Relaxed structures: P-4m2 AlInP2(100) [zincblende (110)] on Amm2 BaTiO3(010)

1 cell of AlInP2(100) on 1 of BaTiO3(010), with [010] along [100]; the film is strained by −0.1% and −0.7% in the plane and +0.3% along its normal. The learned potential PET-MAD placed the film on the substrate, for up to three pairs of terminations. DFT then relaxed up to 6 Å on each side of the interface, with the rest of the substrate held and the rest of the film rigid, and the same atoms of each slab alone.

The strained slab of P-4m2 AlInP2(100) [zincblende (110)] alone (5 Al, 5 In and 10 P atoms), relaxed in r2SCAN+rVV10:
20
Lattice="3.9716 0 0 0 5.6833 0 0 0 32" pbc="T T F"
P 0.095 4.044 6.781
Al 2.079 3.014 7.465
In 0.1 5.463 8.912
P 2.085 1.331 9.085
P 0.095 3.964 11.004
Al 2.08 2.656 11.065
P 2.077 1.354 13.04
In 0.09 5.473 13.04
Al 2.077 2.635 15.046
P 0.092 3.929 15.046
P 2.077 1.354 17.052
In 0.09 5.473 17.052
Al 2.077 2.635 19.058
P 0.092 3.929 19.058
In 0.094 5.494 21.026
P 2.081 1.382 21.078
Al 2.084 2.66 23.123
P 0.098 3.959 23.07
In 0.093 0.215 24.634
P 2.081 1.555 25.219

The interface (5 Al, 7 Ba, 5 In, 21 O, 10 P and 7 Ti atoms), relaxed in r2SCAN+rVV10:
55
Lattice="3.9716 0 0 0 5.6833 0 0 0 53.76" pbc="T T F"
O 1.984 1.417 7.097
Ba 0.003 0.006 8.156
Ti 1.995 2.628 8.339
O 3.967 3.015 8.254
O 1.982 4.432 9.64
O 1.986 1.513 9.759
O 3.968 0.065 11.089
Ba 0.003 2.854 11.139
Ti 1.992 5.599 11.085
O 1.986 1.513 12.549
O 1.986 4.354 12.503
Ba 0 0.007 13.943
Ti 1.986 2.783 13.943
O 0 2.919 13.943
O 1.986 1.513 15.337
O 1.986 4.354 15.383
O 0 0.078 16.777
Ba 0 2.849 16.777
Ti 1.986 5.625 16.777
O 1.986 1.513 18.217
O 1.986 4.354 18.171
Ba 0 0.007 19.611
Ti 1.986 2.783 19.611
O 0 2.919 19.611
O 1.993 1.525 20.993
O 1.994 4.356 21.095
Ba 3.953 2.881 22.4
O 0.043 0.09 22.456
Ti 1.913 5.636 22.483
O 1.998 1.542 23.806
O 2.015 4.485 23.963
Ti 1.927 2.772 25.116
O 0.039 3.017 25.128
Ba 3.958 0.116 25.534
O 2.022 1.672 26.549
P 0.112 4.175 28.312
In 2.096 2.662 28.527
P 2.094 0.955 30.362
Al 0.108 5.326 30.356
In 2.092 2.51 32.374
P 0.106 4.07 32.385
P 2.093 0.969 34.383
Al 0.106 5.358 34.382
In 2.091 2.513 36.388
P 0.106 4.077 36.389
P 2.093 0.969 38.395
Al 0.106 5.358 38.394
In 2.091 2.513 40.4
P 0.106 4.077 40.4
P 2.096 1.004 42.438
Al 0.109 5.378 42.376
P 0.114 4.053 44.356
In 2.101 2.502 44.528
Al 0.108 0.054 45.977
P 2.095 1.084 46.66

The strained slab of P-4m2 AlInP2(100) [zincblende (110)] alone (5 Al, 5 In and 10 P atoms), relaxed in r2SCAN+rVV10:
20
Lattice="3.9716 0 0 0 5.6833 0 0 0 32" pbc="T T F"
P 0.092 4.271 6.771
In 2.078 2.92 7.345
P 2.079 0.987 8.922
Al 0.093 5.36 8.87
P 0.093 4.099 10.925
In 2.079 2.531 10.956
P 2.078 0.973 12.942
Al 0.092 5.363 12.941
In 2.076 2.517 14.947
P 0.092 4.082 14.948
P 2.078 0.973 16.954
Al 0.092 5.363 16.953
In 2.076 2.517 18.959
P 0.092 4.082 18.96
Al 0.095 5.383 20.935
P 2.082 1.008 20.997
P 0.1 4.058 22.916
In 2.086 2.507 23.087
Al 0.094 0.059 24.536
P 2.081 1.089 25.219
